Relaxed structures: Immm Nb3B4(001) on P63mc AlN(11-20)

5 cells of Nb3B4(001) on 2 of AlN(11-20), with [120] along [1-101]; the film is strained by +4.0% and −0.9% in the plane and −0.6% along its normal. The learned potential PET-MAD placed the film on the substrate, for up to three pairs of terminations. DFT then relaxed up to 6 Å on each side of the interface, with the rest of the substrate held and the rest of the film rigid, and the same atoms of each slab alone.

The interface (48 Al, 40 B, 48 N and 30 Nb atoms), relaxed in r2SCAN+rVV10:
166
Lattice="4.9718 5.3721 0 -4.9718 5.3721 0 0 0 44.8" pbc="T T F"
N 0.623 4.478 6.854
N -1.865 6.269 6.853
N 3.107 6.269 6.853
N 0.623 9.85 6.854
Al -0.102 0.734 7.024
Al -2.587 4.64 7.021
Al 2.385 4.64 7.021
Al -0.103 6.106 7.024
Al 0.001 3.568 8.335
Al -2.484 7.176 8.336
Al 2.488 7.176 8.336
Al 0.001 8.94 8.335
N 0.591 1.79 8.373
N -1.895 3.582 8.371
N 3.077 3.582 8.371
N 0.591 7.162 8.373
Al -0.009 0.891 9.948
Al -2.494 4.482 9.947
N 0.577 4.468 9.928
Al 2.478 4.482 9.947
N -1.909 6.277 9.929
Al -0.009 6.263 9.948
N 3.063 6.277 9.929
N 0.577 9.84 9.928
N 0.582 1.79 11.481
N -1.904 3.582 11.48
Al -0.009 3.579 11.483
N 3.068 3.582 11.48
Al -2.494 7.166 11.483
N 0.582 7.162 11.481
Al 2.477 7.166 11.483
Al -0.009 8.951 11.483
Al -0.008 0.895 13.03
Al -2.494 4.477 13.03
N 0.58 4.477 13.03
Al 2.478 4.477 13.03
N -1.906 6.267 13.03
Al -0.008 6.267 13.03
N 3.066 6.267 13.03
N 0.58 9.849 13.03
N 0.58 1.791 14.58
N -1.906 3.581 14.58
Al -0.008 3.581 14.58
N 3.066 3.581 14.58
Al -2.494 7.163 14.58
N 0.58 7.163 14.58
Al 2.478 7.163 14.58
Al -0.008 8.954 14.58
Al -0.008 0.895 16.131
Al -2.494 4.477 16.131
N 0.58 4.477 16.131
Al 2.478 4.477 16.131
N -1.906 6.267 16.131
Al -0.008 6.267 16.131
N 3.066 6.267 16.131
N 0.58 9.849 16.131
N 0.58 1.791 17.682
N -1.906 3.581 17.682
Al -0.008 3.581 17.682
N 3.066 3.581 17.682
Al -2.494 7.163 17.682
N 0.58 7.163 17.682
Al 2.478 7.163 17.682
Al -0.008 8.954 17.682
Al -2.491 4.474 19.245
N 0.579 4.477 19.229
Al 2.477 4.478 19.22
N -1.902 6.262 19.224
Al -0.005 6.272 19.24
N 3.064 6.271 19.236
N 0.585 9.856 19.226
Al -0.009 0.899 19.25
N 0.577 1.79 20.827
N -1.913 3.586 20.812
Al -0.027 3.574 20.765
N 3.074 3.562 20.753
Al -2.501 7.143 20.761
N 0.584 7.177 20.802
Al 2.486 7.174 20.79
Al 0.002 8.971 20.77
N 0.58 4.512 22.271
Al 2.468 4.503 22.254
N -1.895 6.224 22.299
N 3.083 6.247 22.307
N 0.604 9.869 22.323
Al -0.015 6.278 22.35
Al 0.015 0.924 22.45
Al -2.483 4.406 22.451
Al -2.393 7.263 23.731
Al 0.066 3.686 23.839
N 3.053 3.668 23.772
Al -0.095 8.95 23.764
N -1.92 3.347 23.949
Al 2.408 6.951 23.903
N 0.677 1.885 24.015
N 0.526 7.132 23.985
Nb 3.067 4.517 25.846
Nb 0.036 5.802 25.841
Nb -0.855 2.402 25.877
Nb 1.245 8.79 25.954
Nb -3.074 6.741 26.096
B 0.034 0.206 26.73
B 1.08 3.592 26.699
B -1.893 4.625 26.746
B 2.093 6.673 26.695
B -0.923 7.841 26.717
B 2.565 2.991 27.606
B -0.415 4.064 27.586
B -3.408 5.097 27.637
B 3.554 6.171 27.589
B 0.579 7.244 27.588
Nb 0.577 1.914 28.547
Nb -2.411 2.96 28.523
Nb 1.575 5.122 28.509
Nb -1.405 6.188 28.538
Nb -0.42 9.41 28.525
B 2.565 2.985 29.43
B -0.415 4.048 29.42
B -3.402 5.115 29.435
B 3.559 6.19 29.421
B 0.581 7.26 29.42
B 0.074 0.287 30.38
B 1.074 3.518 30.377
B -1.907 4.58 30.38
B 2.067 6.732 30.373
B -0.911 7.805 30.378
Nb -0.915 2.435 31.107
Nb 3.063 4.583 31.107
Nb 0.08 5.658 31.107
Nb -2.903 6.732 31.107
Nb 1.074 8.881 31.107
Nb 0.079 0.286 32.932
Nb 1.074 3.509 32.932
Nb -1.909 4.583 32.932
Nb 2.068 6.732 32.932
Nb -0.915 7.807 32.932
B -0.915 2.434 33.649
B 3.062 4.583 33.649
B 0.079 5.657 33.649
B -2.904 6.732 33.649
B 1.073 8.88 33.649
B 0.574 1.897 34.601
B -2.409 2.971 34.601
B 1.569 5.12 34.601
B -1.414 6.194 34.601
B -0.42 9.418 34.601
Nb 2.564 2.97 35.503
Nb -0.419 4.045 35.503
Nb -3.402 5.119 35.503
Nb 3.558 6.194 35.503
Nb 0.575 7.268 35.503
B 0.575 1.895 36.392
B -2.408 2.969 36.392
B 1.569 5.118 36.392
B -1.414 6.192 36.392
B -0.419 9.416 36.392
B -0.916 2.43 37.325
B 3.062 4.579 37.325
B 0.079 5.653 37.325
B -2.904 6.728 37.325
B 1.073 8.877 37.325
Nb 0.08 0.283 38.013
Nb 1.074 3.506 38.013
Nb -1.909 4.58 38.013
Nb 2.068 6.729 38.013
Nb -0.915 7.804 38.013

The strained slab of Immm Nb3B4(001) alone (40 B and 30 Nb atoms), relaxed in r2SCAN+rVV10:
70
Lattice="4.9718 5.3721 0 -4.9718 5.3721 0 0 0 25.6" pbc="T T F"
Nb -0.913 2.442 6.797
Nb 3.064 4.59 6.797
Nb 0.081 5.665 6.797
Nb -2.902 6.74 6.797
Nb 1.075 8.888 6.797
B 0.081 0.293 7.48
B 1.075 3.516 7.48
B -1.908 4.591 7.48
B 2.07 6.739 7.48
B -0.914 7.814 7.48
B 2.567 2.979 8.377
B -0.416 4.053 8.377
B -3.4 5.128 8.377
B 3.561 6.202 8.377
B 0.578 7.277 8.377
Nb 0.578 1.905 9.317
Nb -2.405 2.979 9.317
Nb 1.572 5.128 9.317
Nb -1.411 6.202 9.317
Nb -0.417 9.426 9.317
B 2.567 2.979 10.214
B -0.416 4.053 10.214
B -3.4 5.128 10.214
B 3.561 6.202 10.214
B 0.578 7.277 10.214
B 0.081 0.293 11.163
B 1.075 3.516 11.163
B -1.908 4.591 11.163
B 2.069 6.739 11.163
B -0.914 7.814 11.163
Nb -0.914 2.442 11.888
Nb 3.064 4.591 11.888
Nb 0.081 5.665 11.888
Nb -2.902 6.739 11.888
Nb 1.075 8.888 11.888
Nb 0.08 0.293 13.712
Nb 1.075 3.516 13.712
Nb -1.908 4.59 13.712
Nb 2.069 6.739 13.712
Nb -0.914 7.814 13.712
B -0.915 2.441 14.43
B 3.063 4.59 14.43
B 0.08 5.664 14.43
B -2.903 6.739 14.43
B 1.074 8.888 14.43
B 0.575 1.904 15.382
B -2.408 2.978 15.382
B 1.57 5.127 15.382
B -1.413 6.202 15.382
B -0.419 9.425 15.382
Nb 2.565 2.978 16.284
Nb -0.419 4.052 16.284
Nb -3.402 5.126 16.284
Nb 3.559 6.201 16.284
Nb 0.576 7.275 16.284
B 0.576 1.902 17.173
B -2.407 2.976 17.173
B 1.57 5.125 17.173
B -1.413 6.2 17.173
B -0.419 9.423 17.173
B -0.915 2.437 18.106
B 3.063 4.586 18.106
B 0.08 5.661 18.106
B -2.903 6.735 18.106
B 1.074 8.884 18.106
Nb 0.081 0.29 18.793
Nb 1.075 3.513 18.793
Nb -1.908 4.588 18.793
Nb 2.069 6.736 18.793
Nb -0.914 7.811 18.793
